Relaxed structures from a DFT study of interstitial H in amorphous In-Ga oxide (In:Ga = 1:1)

They can include metastable forms and reference structures, such as a clean host or a free molecule. Learned potentials proposed many of the starting structures, and made any amorphous part.

A periodic cell (Ga36HIn36O108, charge +1), relaxed in r2SCAN:
181
Lattice="13.2129 0 0 0 13.2129 0 0 0 13.2129" pbc="T T T"
O 2.75 7.906 0.138
O 1.959 11.013 0.149
O 11.817 11.649 0.054
O 5.771 0.191 0.209
O 12.79 3.396 0.213
Ga 13.162 5.167 0.193
In 8.115 8.353 0.171
O 8.706 11.897 0.29
In 4.675 2.109 0.495
Ga 12.629 0.051 0.6
O 2.774 0.941 0.628
O 6.313 3.613 0.573
O 10.008 7.572 0.81
O 11.104 1.129 0.913
Ga 2.842 6.267 0.944
In 13.16 10.226 0.993
In 10.03 5.5 1.202
O 6.715 7.182 1.184
In 3.144 9.623 1.246
O 1.212 5.648 1.494
Ga 2.373 12.515 1.525
O 3.517 3.512 1.648
O 8.264 1.272 1.727
Ga 6.692 0.191 1.786
O 4.455 6.021 1.881
O 8.659 9.513 1.945
O 0.493 12.2 1.899
O 0.176 1.417 2.051
In 11.876 2.842 2.076
Ga 8.805 11.298 2.106
O 3.797 11.504 2.148
O 8.346 5.021 2.302
In 2.032 2.312 2.383
In 7.358 3.201 2.38
Ga 10.172 8.547 2.415
O 1.315 9.312 2.384
O 11.492 4.855 2.516
O 11.65 9.602 2.493
O 5.604 1.475 2.567
Ga 5.54 7.438 2.576
O 4.526 8.909 2.615
O 7.229 12.02 2.863
O 10.167 12.205 2.93
Ga 4.185 4.384 3.18
O 2.473 0.404 3.327
Ga 1.083 5.313 3.32
O 0.637 3.548 3.547
In 9.346 0.788 3.643
O 9.885 7.192 3.577
O 5.957 4.209 3.663
In 4.779 10.667 3.749
In 0.337 0.235 3.768
O 10.934 2.107 3.809
O 2.85 5.493 3.89
In 8.118 6.091 4.057
O 0.075 6.566 4.14
In 4.391 0.937 4.215
O 8.337 2.653 4.242
O 6.31 7.098 4.208
In 0.642 8.619 4.184
In 11.263 10.771 4.22
O 3.445 2.827 4.259
In 11.343 5.982 4.509
O 6.455 9.836 4.636
O 9.331 10.373 4.772
O 12.761 11.988 4.931
O 5.279 12.466 5.091
Ga 10.217 3.181 5.187
O 9.536 4.971 5.161
O 2.381 7.708 5.218
O 11.979 8.9 5.151
In 7.463 11.593 5.158
In 6.772 3.413 5.436
O 8.604 0.037 5.478
O 0.245 1.405 5.527
Ga 0.338 3.233 5.476
O 3.809 10.383 5.548
O 11.926 4.164 5.589
Ga 6.474 8.331 5.654
Ga 2.754 5.964 5.776
O 1.101 9.98 5.902
O 5.174 2.109 6.035
O 8.292 7.861 6.009
Ga 3.558 3.229 6.11
O 1.827 4.202 6.06
O 4.391 4.955 6.272
O 7.21 5.287 6.345
Ga 2.705 9.164 6.255
Ga 9.096 9.498 6.347
Ga 0.769 11.693 6.373
O 10.367 1.909 6.602
Ga 4.225 11.849 6.67
O 2.406 12.607 6.671
O 11.179 6.698 6.763
Ga 11.929 8.421 6.932
O 7.57 2.28 7.008
O 7.724 10.52 6.986
O 5.456 7.723 7.107
Ga 8.923 0.737 7.226
In 9.061 6.269 7.17
In 12.223 1.13 7.333
Ga 5.695 5.872 7.264
O 10.553 9.615 7.486
Ga 5.965 1.269 7.624
O 2.412 6.154 7.605
O 13.153 3.062 7.669
O 12.986 12.402 7.719
O 4.522 0.15 7.845
O 2.995 2.526 7.776
In 11.796 4.693 7.76
O 9.778 4.521 8.003
O 2.915 8.771 8.008
O 4.982 10.762 7.98
Ga 2.761 0.68 8.061
O 7.273 13.15 8.099
O 13.207 8.534 8.213
O 10.23 12.843 8.19
In 1.719 4.189 8.354
Ga 1.523 7.491 8.443
In 8.086 3.492 8.603
Ga 4.648 9.072 8.637
Ga 10.363 11.069 8.675
O 0.16 5.618 8.8
In 6.896 11.131 8.835
O 6.239 5.08 8.894
O 8.321 6.998 9.021
O 8.983 1.668 9.159
O 6.142 2.236 9.305
O 1.858 0.393 9.587
O 12.181 1.068 9.604
O 8.854 10.575 9.616
O 6.291 9.144 9.651
In 0.101 12.466 9.836
O 3.162 4.761 9.919
Ga 10.406 0.842 9.959
O 11.644 10.954 10.047
In 4.953 3.73 10.113
In 7.42 0.71 10.273
Ga 7.473 5.901 10.314
O 1.402 7.556 10.291
O 1.102 10.731 10.34
In 8.409 8.673 10.361
In 13.01 9.121 10.399
O 8.53 4.277 10.504
O 3.841 9.177 10.452
O 11.769 4.351 10.557
Ga 12.866 5.924 10.56
O 11.76 7.397 10.631
O 6.472 12.182 10.73
O 1.388 2.845 10.948
O 9.584 12.942 11.203
Ga 10.174 4.007 11.339
In 3.137 7.284 11.351
In 2.812 10.799 11.414
O 3.692 12.684 11.424
O 10.546 2.164 11.467
In 12.659 2.418 11.483
O 6.285 4.741 11.477
Ga 5.576 9.153 11.484
In 2.36 1.047 11.607
Ga 2.446 4.207 11.573
O 8.066 6.968 11.696
O 3.921 2.695 11.778
O 5.197 7.34 11.763
O 0.941 5.433 11.85
O 9.918 9.105 11.902
In 10.414 11.109 11.86
O 7.71 1.802 12.027
O 7.264 9.679 12.091
O 0.264 0.507 12.151
Ga 5.299 12.162 12.152
Ga 7.559 3.6 12.311
Ga 11.245 7.809 12.446
O 3.475 5.398 12.616
O 12.7 8.957 12.597
O 4.691 10.441 12.611
In 9.402 0.968 13.011
O 9.262 4.111 12.983
O 11.607 5.995 12.965
H 8.02 11.412 12.993
In 5.641 5.819 13.179

A periodic cell (Ga36HIn36O108, charge +1), relaxed in HSE06:
181
Lattice="13.2129 0 0 0 13.2129 0 0 0 13.2129" pbc="T T T"
O 11.819 11.654 0.087
O 5.768 0.21 0.205
O 12.765 3.405 0.238
Ga 13.18 5.161 0.192
O 2.739 7.896 0.184
In 8.105 8.354 0.158
O 1.97 10.984 0.177
O 8.679 11.943 0.322
In 4.667 2.111 0.497
Ga 12.633 0.059 0.617
O 2.779 0.932 0.642
O 6.314 3.584 0.587
O 9.977 7.565 0.795
O 11.103 1.134 0.91
Ga 2.858 6.233 0.937
In 13.148 10.236 1.014
In 10.039 5.493 1.178
O 6.71 7.185 1.16
In 3.093 9.595 1.318
O 1.233 5.623 1.494
Ga 2.382 12.509 1.532
O 8.261 1.278 1.739
O 3.509 3.5 1.657
Ga 6.697 0.196 1.779
O 4.472 6.005 1.86
O 8.657 9.519 1.924
O 0.508 12.21 1.897
O 0.17 1.419 2.078
In 11.867 2.831 2.086
Ga 8.788 11.301 2.112
O 3.763 11.467 2.187
O 8.356 5.009 2.278
In 2.03 2.302 2.383
In 7.355 3.2 2.388
Ga 10.16 8.546 2.393
O 1.271 9.31 2.414
O 11.449 4.827 2.524
O 11.621 9.616 2.485
O 5.599 1.463 2.568
Ga 5.546 7.425 2.56
O 4.53 8.893 2.628
O 7.212 12.021 2.862
O 10.14 12.205 2.951
Ga 4.192 4.364 3.182
O 2.481 0.415 3.335
Ga 1.108 5.313 3.322
O 0.655 3.554 3.542
In 9.334 0.792 3.645
O 9.903 7.195 3.564
O 5.958 4.194 3.671
In 0.361 0.227 3.773
O 10.908 2.108 3.804
In 4.79 10.653 3.759
O 2.872 5.493 3.889
In 8.155 6.087 4.013
O 0.073 6.559 4.119
In 4.404 0.943 4.211
O 8.331 2.663 4.247
O 6.363 7.09 4.171
In 0.642 8.604 4.216
In 11.259 10.77 4.213
O 3.457 2.82 4.264
In 11.346 5.961 4.473
O 6.454 9.833 4.653
O 9.338 10.378 4.778
O 12.791 11.957 4.894
In 7.469 11.59 5.147
O 5.266 12.468 5.082
Ga 10.208 3.178 5.182
O 9.533 4.977 5.152
O 2.383 7.703 5.22
O 11.997 8.921 5.159
In 6.785 3.422 5.445
O 8.585 0.043 5.468
O 0.221 1.407 5.512
Ga 0.339 3.23 5.458
O 3.812 10.385 5.547
O 11.923 4.161 5.565
Ga 6.486 8.303 5.635
Ga 2.76 5.96 5.778
O 1.116 9.963 5.925
O 5.191 2.128 6.035
O 1.825 4.205 6.037
O 8.301 7.869 6.019
Ga 3.564 3.232 6.104
O 4.379 4.96 6.301
Ga 2.726 9.156 6.252
O 7.217 5.261 6.392
Ga 9.088 9.509 6.35
Ga 0.771 11.682 6.356
O 10.362 1.902 6.601
O 11.184 6.7 6.744
Ga 4.223 11.858 6.66
O 2.401 12.591 6.679
Ga 11.926 8.422 6.933
O 7.581 2.283 7.015
O 7.741 10.562 6.981
O 5.467 7.709 7.074
Ga 8.919 0.72 7.221
In 9.064 6.277 7.166
In 12.223 1.152 7.329
Ga 5.7 5.874 7.281
O 10.552 9.613 7.477
Ga 5.964 1.283 7.62
O 13.142 3.077 7.64
O 2.355 6.15 7.591
O 2.949 2.509 7.728
In 11.81 4.723 7.704
O 12.981 12.419 7.681
O 4.516 0.168 7.82
O 9.807 4.539 7.993
O 2.938 8.749 8
O 4.983 10.786 7.979
Ga 2.757 0.676 8.054
O 7.265 13.167 8.099
O 13.203 8.517 8.221
O 10.209 12.824 8.195
In 1.709 4.188 8.32
Ga 1.531 7.501 8.452
In 8.141 3.481 8.579
Ga 4.627 9.124 8.672
Ga 10.349 11.053 8.677
O 0.138 5.581 8.823
In 6.899 11.148 8.826
O 6.219 5.116 8.929
O 8.346 7.006 9.017
O 8.989 1.652 9.174
O 6.134 2.253 9.296
O 1.857 0.394 9.584
O 12.179 1.038 9.593
O 8.835 10.549 9.586
O 6.268 9.169 9.655
In 0.115 12.452 9.775
O 3.151 4.681 9.877
Ga 10.409 0.799 9.959
O 11.655 10.936 10.022
In 4.97 3.74 10.133
In 7.396 0.749 10.258
Ga 7.489 5.893 10.291
O 1.425 7.572 10.293
In 8.395 8.677 10.361
In 13.028 9.114 10.402
O 1.094 10.745 10.374
O 8.526 4.269 10.467
O 3.818 9.219 10.469
O 11.765 4.332 10.637
Ga 12.841 5.89 10.573
O 11.79 7.394 10.656
O 6.47 12.224 10.709
O 1.372 2.828 11.022
O 9.642 12.896 11.227
Ga 10.146 3.956 11.32
In 3.119 7.348 11.395
In 2.806 10.826 11.449
O 3.674 12.703 11.436
O 10.548 2.131 11.464
In 12.646 2.406 11.53
Ga 2.447 4.208 11.549
O 6.302 4.734 11.499
Ga 5.576 9.186 11.49
In 2.345 1.051 11.618
O 8.024 6.986 11.67
O 3.929 2.7 11.784
O 0.942 5.428 11.844
O 5.164 7.385 11.783
O 9.926 9.108 11.889
In 10.492 11.083 11.857
O 7.746 1.797 12.02
O 7.274 9.678 12.085
Ga 5.3 12.196 12.133
O 0.264 0.521 12.187
Ga 7.551 3.584 12.342
Ga 11.255 7.822 12.452
O 3.476 5.416 12.579
O 12.679 9.005 12.594
O 4.712 10.484 12.589
In 9.41 0.924 13.01
O 9.253 4.135 12.955
O 11.649 6.045 13.027
H 8.043 11.442 12.989
In 5.641 5.849 13.147

A periodic cell (Ga36HIn36O108, charge +1), relaxed in r2SCAN:
181
Lattice="13.2129 0 0 0 13.2129 0 0 0 13.2129" pbc="T T T"
O 12.801 3.383 0.119
O 5.798 0.235 0.245
Ga 13.152 5.165 0.197
In 8.041 8.535 0.152
O 8.964 12.147 0.273
H 4.633 10.717 0.45
Ga 12.793 13.182 0.427
In 4.678 2.209 0.49
O 6.332 3.605 0.588
O 2.675 7.285 0.628
O 2.83 1.067 0.692
O 11.284 1.096 0.747
O 9.874 7.574 0.743
In 13.117 10.153 0.892
Ga 2.985 5.528 1.077
O 0.95 12.037 1.144
In 9.988 5.508 1.224
O 6.615 7.41 1.172
O 1.191 5.261 1.539
In 2.855 9.161 1.474
Ga 6.894 0.3 1.678
O 8.404 1.462 1.678
Ga 2.608 12.643 1.659
O 3.436 3.556 1.776
In 11.926 2.772 1.923
O 4.676 5.806 1.945
O 8.763 9.717 1.859
O 3.778 11.205 1.881
Ga 9.176 11.495 1.952
O 0.193 1.189 2.155
O 8.256 5.152 2.292
Ga 10.138 8.572 2.326
In 7.391 3.278 2.381
O 11.6 9.635 2.435
O 11.391 4.703 2.525
O 1.102 9.392 2.5
O 5.79 1.525 2.58
In 2.05 2.162 2.598
Ga 5.5 7.367 2.641
O 4.313 8.71 2.832
O 7.66 12.312 2.869
O 10.481 12.329 3.054
O 2.817 0.296 3.31
Ga 4.257 4.348 3.306
Ga 1.089 5.187 3.368
O 9.934 7.193 3.482
O 0.621 3.424 3.632
In 9.2 0.748 3.66
O 10.98 1.969 3.741
In 4.661 10.591 3.696
O 6.02 4.162 3.764
In 12.529 0.499 3.891
O 2.86 5.474 3.908
In 8.134 6.201 4.084
O 0.066 6.487 4.098
In 4.608 0.968 4.222
O 8.463 2.689 4.253
O 3.49 2.789 4.307
O 6.3 7.11 4.277
In 0.618 8.534 4.275
In 11.306 10.658 4.262
O 6.458 9.81 4.373
In 11.332 5.947 4.476
O 9.361 10.382 4.819
O 12.812 11.948 4.821
In 7.467 11.517 5.015
O 5.321 12.376 5.015
Ga 10.223 3.169 5.149
O 9.524 4.996 5.138
O 11.955 8.812 5.178
O 2.333 7.699 5.268
In 6.877 3.42 5.479
O 8.549 13.187 5.497
O 0.164 1.381 5.58
Ga 0.327 3.213 5.568
O 11.895 4.133 5.573
O 3.835 10.318 5.554
Ga 6.498 8.476 5.681
Ga 2.755 5.958 5.801
O 8.333 7.804 5.936
O 1.085 10.01 5.898
O 5.248 2.113 6.045
Ga 3.604 3.209 6.139
O 1.84 4.191 6.063
O 4.386 4.959 6.294
Ga 2.664 9.171 6.294
Ga 0.814 11.776 6.272
O 7.228 5.253 6.447
Ga 9.08 9.457 6.357
O 10.39 1.846 6.501
Ga 4.249 11.835 6.616
O 2.462 12.607 6.63
O 11.187 6.664 6.783
O 7.451 10.213 6.811
O 7.637 2.236 6.987
Ga 11.9 8.392 6.98
O 5.437 7.745 7.069
Ga 8.949 0.714 7.2
In 9.067 6.239 7.175
Ga 5.691 5.899 7.281
In 12.196 1.125 7.367
O 10.531 9.614 7.487
Ga 6.031 1.242 7.619
O 2.373 6.17 7.616
O 2.981 2.482 7.741
O 13.155 3.096 7.661
O 13.055 12.434 7.679
O 4.579 0.133 7.788
In 11.8 4.724 7.775
Ga 2.814 0.647 8.037
O 9.79 4.467 7.965
O 2.876 8.771 8.045
O 4.914 10.756 7.976
O 10.291 12.838 8.124
O 7.325 13.091 8.066
O 13.178 8.525 8.241
In 1.735 4.188 8.331
Ga 1.507 7.488 8.517
In 8.072 3.488 8.598
Ga 4.618 9.047 8.615
In 6.834 11.094 8.743
Ga 10.353 11.084 8.693
O 0.17 5.637 8.841
O 6.21 5.113 8.929
O 8.393 6.968 9.04
O 9.03 1.677 9.08
O 6.222 2.249 9.255
O 8.761 10.541 9.436
O 1.967 0.344 9.595
O 12.2 1.111 9.562
O 6.256 9.032 9.562
O 3.192 4.673 9.816
In 0.113 12.517 9.816
Ga 10.425 0.865 9.915
O 11.562 10.985 10.098
In 7.504 0.681 10.249
In 4.972 3.672 10.171
Ga 7.453 5.88 10.292
In 8.359 8.667 10.31
O 1.023 10.755 10.251
O 1.325 7.67 10.351
In 12.89 9.173 10.402
O 8.536 4.287 10.487
O 3.891 9.366 10.462
O 11.761 4.373 10.572
Ga 12.797 5.976 10.564
O 11.633 7.393 10.605
O 6.349 12.247 10.586
O 1.434 2.92 10.96
O 9.506 12.953 11.036
Ga 10.159 3.992 11.336
In 2.742 10.88 11.285
O 10.569 2.158 11.42
In 12.685 2.435 11.419
Ga 2.357 4.422 11.441
Ga 5.546 9.098 11.406
O 6.285 4.743 11.497
In 2.435 1.131 11.581
O 4.186 2.373 11.657
O 7.785 7.004 11.708
O 3.604 12.64 11.718
In 2.736 7.78 11.833
O 0.908 5.566 11.857
O 4.835 7.482 11.948
O 9.827 9.13 11.862
O 7.209 9.68 11.908
In 10.229 11.175 11.944
O 0.331 0.51 11.972
O 7.759 1.805 11.991
Ga 5.377 12.297 12.107
Ga 7.542 3.585 12.33
Ga 11.121 7.79 12.418
O 3.6 4.992 12.642
O 12.593 8.878 12.571
O 4.926 10.583 12.73
O 2.082 9.668 12.821
In 9.472 0.964 12.977
O 9.258 4.122 12.978
O 11.594 6.016 13.036
In 5.676 5.97 13.11
O 11.845 11.613 13.192

A periodic cell (Ga36HIn36O108, charge +1), relaxed in HSE06:
181
Lattice="13.2129 0 0 0 13.2129 0 0 0 13.2129" pbc="T T T"
O 12.726 3.408 0.139
In 8.066 8.563 0.143
Ga 13.178 5.162 0.195
O 5.794 0.241 0.282
O 8.984 12.099 0.258
Ga 12.779 13.15 0.402
In 4.671 2.171 0.485
H 4.638 10.757 0.471
O 2.833 1.055 0.726
O 11.296 1.085 0.72
O 6.351 3.432 0.66
O 2.647 7.287 0.689
O 9.867 7.545 0.735
In 13.114 10.152 0.91
Ga 3.035 5.517 1.038
In 10.017 5.46 1.13
O 6.67 7.423 1.17
O 0.928 12.044 1.176
O 1.24 5.21 1.513
In 2.86 9.161 1.523
Ga 6.886 0.283 1.719
O 8.428 1.401 1.703
Ga 2.588 12.645 1.708
O 3.47 3.559 1.752
O 8.777 9.687 1.849
In 11.915 2.747 1.929
O 4.734 5.793 1.876
O 3.755 11.204 1.937
Ga 9.153 11.47 1.946
O 0.205 1.219 2.175
O 8.299 5.074 2.204
Ga 10.161 8.556 2.302
In 7.408 3.217 2.423
O 11.61 9.622 2.434
O 11.323 4.658 2.526
O 1.099 9.389 2.516
In 2.068 2.187 2.589
Ga 5.519 7.345 2.596
O 5.833 1.489 2.67
O 4.375 8.713 2.814
O 7.635 12.248 2.864
O 10.455 12.291 3.037
O 2.805 0.331 3.338
Ga 4.303 4.351 3.276
Ga 1.149 5.213 3.347
O 9.97 7.199 3.483
O 0.659 3.457 3.622
In 9.228 0.715 3.66
O 10.996 1.929 3.748
In 4.687 10.579 3.719
O 6.066 4.181 3.786
In 12.589 0.515 3.907
O 2.921 5.5 3.883
In 8.203 6.18 3.921
O 0.062 6.482 4.046
In 4.604 0.966 4.249
O 6.374 7.034 4.205
In 11.298 10.662 4.248
O 8.488 2.671 4.267
O 3.524 2.815 4.283
In 0.608 8.527 4.279
In 11.331 5.908 4.43
O 6.442 9.772 4.464
O 9.365 10.312 4.781
O 12.8 11.956 4.819
In 7.491 11.487 5.026
O 5.329 12.37 5.01
Ga 10.217 3.143 5.148
O 9.449 5.012 5.149
O 11.976 8.842 5.181
O 2.329 7.71 5.257
Ga 0.337 3.245 5.532
In 6.896 3.429 5.499
O 11.869 4.13 5.524
O 3.789 10.355 5.532
O 8.6 13.141 5.478
O 0.182 1.417 5.579
Ga 6.484 8.335 5.62
Ga 2.782 5.981 5.792
O 1.073 10.008 5.918
O 5.255 2.145 6.039
O 1.841 4.244 6.016
O 8.304 7.787 5.979
Ga 3.615 3.234 6.111
O 4.389 4.978 6.316
Ga 2.662 9.183 6.284
Ga 0.808 11.775 6.271
Ga 9.072 9.448 6.352
O 10.405 1.831 6.508
Ga 4.251 11.854 6.599
O 2.456 12.602 6.636
O 11.196 6.676 6.744
O 7.66 2.158 6.932
O 7.22 4.998 6.875
O 7.582 10.37 6.864
O 5.447 7.694 7.007
Ga 11.909 8.401 6.973
Ga 8.955 0.669 7.186
In 9.069 6.235 7.183
In 12.223 1.174 7.362
Ga 5.632 5.891 7.414
O 10.527 9.592 7.483
Ga 6.031 1.268 7.614
O 13.159 3.149 7.608
O 2.348 6.192 7.604
O 2.914 2.481 7.652
In 11.838 4.782 7.713
O 13.059 12.478 7.661
O 4.571 0.17 7.756
O 9.867 4.486 7.941
O 4.959 10.792 7.935
Ga 2.805 0.664 8.014
O 2.903 8.774 8.029
O 10.265 12.801 8.145
O 7.314 13.119 8.099
O 13.18 8.511 8.248
In 1.73 4.216 8.266
In 8.144 3.473 8.472
Ga 1.526 7.511 8.537
Ga 4.584 9.155 8.669
Ga 10.331 11.044 8.7
In 6.863 11.124 8.753
O 0.16 5.632 8.866
O 9.044 1.675 9.069
O 8.398 6.958 9.059
O 6.232 2.352 9.2
O 5.899 5.39 9.169
O 12.193 1.109 9.54
O 8.761 10.518 9.487
O 1.967 0.382 9.583
O 6.236 9.07 9.56
O 3.12 4.558 9.789
In 0.123 12.539 9.786
Ga 10.422 0.81 9.882
O 11.561 10.951 10.083
In 7.494 0.734 10.22
In 4.962 3.705 10.222
Ga 7.396 5.868 10.27
In 8.312 8.651 10.308
O 1.001 10.791 10.29
O 8.478 4.29 10.352
O 1.381 7.744 10.359
In 12.901 9.176 10.397
O 3.905 9.499 10.463
O 11.717 4.344 10.605
Ga 12.722 5.927 10.568
O 11.648 7.4 10.62
O 6.345 12.308 10.593
O 9.524 12.924 11.035
O 1.39 2.902 11.125
Ga 10.067 3.921 11.218
In 2.703 10.908 11.336
O 10.546 2.12 11.396
Ga 2.31 4.435 11.422
Ga 5.524 9.179 11.416
In 12.637 2.417 11.474
In 2.424 1.137 11.581
O 6.298 4.673 11.598
O 4.191 2.36 11.663
O 7.625 6.994 11.709
O 3.587 12.655 11.735
O 0.876 5.588 11.831
In 2.685 7.785 11.907
O 9.806 9.095 11.866
O 7.209 9.677 11.906
In 10.238 11.142 11.919
O 0.314 0.491 11.962
O 7.793 1.778 11.983
O 4.765 7.61 12.007
Ga 5.369 12.344 12.111
Ga 7.509 3.521 12.419
Ga 11.143 7.802 12.424
O 3.579 5.08 12.556
O 12.599 8.907 12.567
O 4.963 10.64 12.767
O 9.232 4.147 12.876
O 2.108 9.676 12.867
In 9.479 0.898 12.963
In 5.745 6.111 13.004
O 11.647 6.064 13.077
O 11.842 11.584 13.183

A periodic cell (Ga36HIn36O108, charge +1), relaxed in r2SCAN:
181
Lattice="13.2129 0 0 0 13.2129 0 0 0 13.2129" pbc="T T T"
O 5.751 0.173 0.218
O 12.819 3.396 0.215
Ga 13.156 5.173 0.194
O 2.676 7.79 0.157
In 8.119 8.427 0.168
O 2.026 10.996 0.239
O 8.87 12.104 0.262
In 4.684 2.122 0.484
Ga 12.59 0.048 0.556
O 2.765 0.96 0.603
O 6.312 3.64 0.568
O 9.989 7.591 0.83
O 11.131 1.171 0.885
Ga 2.861 6.13 0.936
In 13.05 10.248 1.021
In 10.007 5.519 1.213
O 6.685 7.278 1.175
In 2.953 9.445 1.3
H 4.536 11.453 1.267
O 1.207 5.612 1.508
Ga 2.308 12.559 1.462
O 3.503 3.527 1.641
Ga 6.766 0.233 1.741
O 8.286 1.366 1.739
O 4.476 6.021 1.882
O 8.703 9.623 1.896
O 0.452 12.207 1.858
Ga 8.927 11.429 1.952
O 0.197 1.423 2.067
In 11.887 2.848 2.073
O 3.974 11.616 2.051
O 8.301 5.097 2.308
In 2.038 2.312 2.403
In 7.372 3.249 2.377
Ga 10.132 8.584 2.432
O 5.614 1.48 2.531
O 11.47 4.859 2.521
O 1.233 9.378 2.467
O 11.631 9.611 2.535
Ga 5.522 7.466 2.58
O 4.473 8.95 2.583
O 7.332 12.083 2.828
O 10.234 12.233 3
Ga 4.187 4.381 3.178
O 2.49 0.308 3.266
Ga 1.071 5.305 3.335
In 9.348 0.809 3.647
O 0.626 3.545 3.563
O 9.87 7.225 3.593
O 5.943 4.195 3.669
In 0.321 0.228 3.764
O 10.943 2.124 3.804
In 4.812 10.635 3.777
O 2.847 5.476 3.889
In 8.101 6.133 4.094
In 4.42 0.931 4.177
O 8.355 2.688 4.247
O 3.418 2.784 4.238
O 0.069 6.567 4.15
O 6.273 7.126 4.215
In 0.619 8.61 4.264
In 11.264 10.784 4.264
In 11.329 5.992 4.504
O 6.513 9.802 4.528
O 9.357 10.358 4.837
O 12.82 11.953 4.931
O 5.254 12.425 5.028
In 7.532 11.559 5.065
Ga 10.215 3.196 5.179
O 9.537 4.992 5.163
O 2.4 7.693 5.211
O 11.971 8.914 5.206
In 6.772 3.411 5.434
O 8.582 0.042 5.464
O 0.249 1.39 5.526
Ga 0.323 3.223 5.491
O 3.826 10.34 5.542
O 11.924 4.177 5.592
Ga 6.486 8.376 5.677
Ga 2.755 5.943 5.78
O 1.13 9.951 5.949
O 5.173 2.091 6.006
O 8.295 7.843 6.006
Ga 3.554 3.199 6.102
O 1.835 4.177 6.054
O 4.382 4.935 6.278
O 7.205 5.3 6.313
Ga 2.731 9.121 6.281
Ga 9.081 9.483 6.402
Ga 0.784 11.67 6.399
O 10.376 1.902 6.572
Ga 4.22 11.843 6.649
O 2.417 12.592 6.655
O 11.176 6.698 6.787
O 7.583 10.409 6.912
O 7.564 2.282 6.996
Ga 11.902 8.423 6.984
O 5.434 7.723 7.081
Ga 8.936 0.737 7.207
Ga 5.695 5.877 7.244
In 9.061 6.259 7.177
In 12.218 1.1 7.327
O 10.527 9.609 7.542
Ga 5.987 1.258 7.618
O 2.37 6.15 7.596
O 13.148 3.058 7.651
O 13.011 12.384 7.746
O 4.536 0.147 7.808
O 2.992 2.505 7.772
In 11.791 4.691 7.762
O 9.772 4.51 8.001
O 2.899 8.74 8.04
O 4.919 10.765 7.989
Ga 2.77 0.659 8.056
O 10.264 12.839 8.135
O 7.298 13.134 8.068
O 13.186 8.55 8.256
In 1.712 4.172 8.352
Ga 1.477 7.47 8.464
In 8.071 3.493 8.601
Ga 4.613 9.078 8.664
Ga 10.365 11.09 8.725
O 0.152 5.615 8.814
In 6.867 11.116 8.784
O 6.253 5.072 8.869
O 8.326 6.994 9.031
O 9.012 1.687 9.1
O 6.163 2.223 9.299
O 1.872 0.351 9.582
O 12.2 1.085 9.591
O 6.241 9.124 9.626
O 8.809 10.56 9.562
Ga 10.427 0.889 9.934
O 3.171 4.754 9.898
In 0.077 12.464 9.886
In 4.965 3.72 10.095
O 11.603 10.978 10.117
In 7.5 0.682 10.261
Ga 7.487 5.889 10.321
O 1.372 7.554 10.312
In 8.386 8.666 10.361
O 1.079 10.745 10.449
O 8.539 4.266 10.506
O 3.81 9.2 10.507
In 12.966 9.155 10.454
O 11.771 4.364 10.582
Ga 12.866 5.942 10.575
O 6.445 12.197 10.63
O 11.75 7.409 10.662
O 1.386 2.847 10.897
O 9.506 12.981 11.066
Ga 10.175 4.007 11.36
In 3.104 7.259 11.355
O 10.553 2.162 11.466
In 12.665 2.433 11.489
Ga 2.45 4.193 11.547
O 6.283 4.737 11.46
Ga 5.549 9.15 11.486
In 2.829 10.826 11.458
O 3.711 12.692 11.451
In 2.375 1.058 11.567
O 8.037 6.944 11.727
O 3.922 2.68 11.758
O 5.148 7.346 11.775
O 0.951 5.426 11.856
O 9.902 9.113 11.909
In 10.181 11.174 11.948
O 7.698 1.798 12.023
O 7.248 9.631 12.002
O 0.277 0.506 12.13
Ga 5.373 12.178 12.091
Ga 7.559 3.592 12.302
Ga 11.226 7.819 12.475
O 3.505 5.349 12.593
O 12.72 8.913 12.663
O 4.738 10.492 12.661
In 9.392 0.933 13.018
O 9.254 4.118 12.995
O 11.597 6 12.986
In 5.696 5.854 13.165
O 11.807 11.65 13.196
